Relaxed structures: K2Pd3Te4

Films of K2Pd3Te4 with (001) faces were cut to different thicknesses. Each has the bulk's composition, and bare surfaces. Indices refer to the conventional cell of the ordered crystal (Fmmm). The in-plane lattice was held at the bulk's, and all atoms relaxed.

K2Pd3Te4 (Fmmm), relaxed in PBEsol (our DFT code):
{"group": "Fmmm", "cell": {"a": 6.507, "b": 11.874, "c": 13.454}, "sites": [["K", "8i", 0, 0, 0.3631], ["Pd", "4a", 0, 0, 0], ["Pd", "8e", 0.25, 0.25, 0], ["Te", "16m", 0, 0.1628, 0.1311]]}

K2Pd3Te4 (Fmmm), relaxed in optB88-vdW (CP2K):
{"group": "Fmmm", "cell": {"a": 6.521, "b": 12.295, "c": 13.632}, "sites": [["K", "8i", 0, 0, 0.3667], ["Pd", "4a", 0, 0, 0], ["Pd", "8e", 0.25, 0.25, 0], ["Te", "16m", 0, 0.16, 0.1343]]}

The (001) surface of K2Pd3Te4 (Fmmm), 6.7 Å film, relaxed in HSE06 (our DFT code):
9
Lattice="6.7055 0 0 -3.3528 5.9444 0 0 0 16.6908" pbc="T T F"
K 0 0 6.43
Te 3.353 1.96 6.598
Te 0 3.984 6.598
Pd 3.353 0 8.345
Pd -1.676 2.972 8.345
Pd 1.676 2.972 8.345
Te 3.353 1.96 10.092
Te 0 3.984 10.092
K 0 0 10.261

The (001) surface of K2Pd3Te4 (Fmmm), 6.7 Å film, relaxed in PBEsol (our DFT code):
9
Lattice="6.5059 0 0 -3.253 5.9374 0 0 0 16.6908" pbc="T T F"
K 0 0 6.501
Te 3.253 1.934 6.581
Te 0 4.003 6.581
Pd 3.253 0 8.345
Pd -1.626 2.969 8.345
Pd 1.626 2.969 8.345
Te 3.253 1.934 10.11
Te 0 4.003 10.11
K 0 0 10.189

The (001) surface of K2Pd3Te4 (Fmmm), 6.7 Å film, relaxed in r2SCAN (our DFT code):
9
Lattice="6.5998 0 0 -3.2999 5.9962 0 0 0 16.6908" pbc="T T F"
K 0 0 6.452
Te 3.3 1.956 6.575
Te 0 4.04 6.575
Pd 3.3 0 8.345
Pd -1.65 2.998 8.345
Pd 1.65 2.998 8.345
Te 3.3 1.956 10.116
Te 0 4.04 10.116
K 0 0 10.239

The (001) surface of K2Pd3Te4 (Fmmm), 6.7 Å film, relaxed in optB88-vdW (CP2K):
9
Lattice="6.5213 0 0 -3.2606 6.1473 0 0 0 16.6908" pbc="T T F"
K 0 0 6.521
Te 3.261 1.974 6.513
Te 0 4.174 6.513
Pd 3.261 0 8.345
Pd -1.63 3.074 8.345
Pd 1.63 3.074 8.345
K 0 0 10.17
Te 3.261 1.974 10.178
Te 0 4.174 10.178

The (001) surface of K2Pd3Te4 (Fmmm), 13.5 Å film, relaxed in HSE06 (our DFT code):
18
Lattice="6.7055 0 0 -3.3528 5.9444 0 0 0 23.4287" pbc="T T F"
K 0 0 6.368
Te 3.353 1.999 6.453
Te 0 3.945 6.453
Pd 3.353 0 8.165
Pd -1.676 2.972 8.217
Pd 1.676 2.972 8.217
Te 3.353 1.918 9.942
Te 0 4.026 9.942
K 0 0 10.245
K 3.353 0 13.184
Te 0 1.918 13.487
Te 3.353 4.026 13.487
Pd -1.676 2.972 15.212
Pd 1.676 2.972 15.212
Pd 0 0 15.263
Te 0 1.999 16.976
Te 3.353 3.945 16.976
K 3.353 0 17.061

The (001) surface of K2Pd3Te4 (Fmmm), 13.5 Å film, relaxed in PBEsol (our DFT code):
18
Lattice="6.5059 0 0 -3.253 5.9374 0 0 0 23.4287" pbc="T T F"
K 0 0 6.546
Te 3.253 1.972 6.603
Te 0 3.965 6.603
Pd 3.253 0 8.334
Pd -1.626 2.969 8.387
Pd 1.626 2.969 8.387
Te 3.253 1.901 10.131
Te 0 4.037 10.131
K 0 0 10.21
K 3.253 0 13.219
Te 0 1.901 13.298
Te 3.253 4.037 13.298
Pd -1.626 2.969 15.042
Pd 1.626 2.969 15.042
Pd 0 0 15.095
Te 0 1.972 16.826
Te 3.253 3.965 16.826
K 3.253 0 16.883

The (001) surface of K2Pd3Te4 (Fmmm), 13.5 Å film, relaxed in optB88-vdW (CP2K):
18
Lattice="6.5213 0 0 -3.2606 6.1473 0 0 0 23.4287" pbc="T T F"
K 0 0 6.523
Te 3.261 2.008 6.474
Te 0 4.14 6.474
Pd 3.261 0 8.279
Pd -1.63 3.074 8.325
Pd 1.63 3.074 8.325
K 0 0 10.147
Te 3.261 1.94 10.138
Te 0 4.207 10.138
K 3.261 0 13.281
Te 0 1.94 13.29
Te 3.261 4.207 13.29
Pd 0 0 15.15
Pd -1.63 3.074 15.104
Pd 1.63 3.074 15.104
K 3.261 0 16.906
Te 0 2.008 16.955
Te 3.261 4.14 16.955

The (001) surface of K2Pd3Te4 (Fmmm), 20.2 Å film, relaxed in HSE06 (our DFT code):
27
Lattice="6.7055 0 0 -3.3528 5.9444 0 0 0 30.1667" pbc="T T F"
K 0 0 6.264
Te 3.353 2.005 6.356
Te 0 3.939 6.356
Pd 3.353 0 8.063
Pd -1.676 2.972 8.122
Pd 1.676 2.972 8.122
Te 3.353 1.911 9.844
Te 0 4.033 9.844
K 0 0 10.132
K 3.353 0 13.114
Te 0 1.956 13.342
Te 3.353 3.988 13.342
Pd 0 0 15.083
Pd -1.676 2.972 15.083
Pd 1.676 2.972 15.083
Te 0 1.956 16.824
Te 3.353 3.988 16.824
K 3.353 0 17.052
K 0 0 20.035
Te 3.353 1.911 20.323
Te 0 4.033 20.323
Pd -1.676 2.972 22.045
Pd 1.676 2.972 22.045
Pd 3.353 0 22.104
Te 3.353 2.005 23.811
Te 0 3.939 23.811
K 0 0 23.902

The (001) surface of K2Pd3Te4 (Fmmm), 20.2 Å film, relaxed in PBEsol (our DFT code):
27
Lattice="6.5059 0 0 -3.253 5.9374 0 0 0 30.1667" pbc="T T F"
K 0 0 6.563
Te 3.253 1.981 6.613
Te 0 3.956 6.613
Pd 3.253 0 8.336
Pd -1.626 2.969 8.4
Pd 1.626 2.969 8.4
Te 3.253 1.89 10.141
Te 0 4.047 10.141
K 0 0 10.236
K 3.253 0 13.252
Te 0 1.935 13.32
Te 3.253 4.002 13.32
Pd 0 0 15.083
Pd -1.626 2.969 15.083
Pd 1.626 2.969 15.083
Te 0 1.935 16.846
Te 3.253 4.002 16.846
K 3.253 0 16.915
K 0 0 19.931
Te 3.253 1.89 20.026
Te 0 4.047 20.026
Pd 3.253 0 21.831
Pd -1.626 2.969 21.766
Pd 1.626 2.969 21.766
K 0 0 23.604
Te 3.253 1.981 23.554
Te 0 3.956 23.554

The (001) surface of K2Pd3Te4 (Fmmm), 20.2 Å film, relaxed in r2SCAN (our DFT code):
27
Lattice="6.5998 0 0 -3.2999 5.9962 0 0 0 30.1667" pbc="T T F"
K 0 0 6.313
Te 3.3 1.996 6.373
Te 0 4 6.373
Pd 3.3 0 8.108
Pd -1.65 2.998 8.161
Pd 1.65 2.998 8.161
Te 3.3 1.911 9.911
Te 0 4.085 9.911
K 0 0 10.12
K 3.3 0 13.155
Te 0 1.951 13.317
Te 3.3 4.045 13.317
Pd 0 0 15.083
Pd -1.65 2.998 15.083
Pd 1.65 2.998 15.083
Te 0 1.951 16.85
Te 3.3 4.045 16.85
K 3.3 0 17.012
K 0 0 20.047
Te 3.3 1.911 20.256
Te 0 4.085 20.256
Pd -1.65 2.998 22.005
Pd 1.65 2.998 22.005
Pd 3.3 0 22.059
Te 3.3 1.996 23.794
Te 0 4 23.794
K 0 0 23.854

The (001) surface of K2Pd3Te4 (Fmmm), 20.2 Å film, relaxed in optB88-vdW (CP2K):
27
Lattice="6.5213 0 0 -3.2606 6.1473 0 0 0 30.1667" pbc="T T F"
Te 3.261 2.016 6.414
Te 0 4.131 6.414
K 0 0 6.468
Pd 3.261 0 8.211
Pd -1.63 3.074 8.268
Pd 1.63 3.074 8.268
K 0 0 10.108
Te 3.261 1.931 10.08
Te 0 4.217 10.08
K 3.261 0 13.264
Te 0 1.971 13.251
Te 3.261 4.177 13.251
Pd 0 0 15.083
Pd -1.63 3.074 15.083
Pd 1.63 3.074 15.083
K 3.261 0 16.902
Te 0 1.971 16.915
Te 3.261 4.177 16.915
K 0 0 20.059
Te 3.261 1.931 20.087
Te 0 4.217 20.087
Pd -1.63 3.074 21.899
Pd 1.63 3.074 21.899
Pd 3.261 0 21.955
K 0 0 23.699
Te 3.261 2.016 23.753
Te 0 4.131 23.753
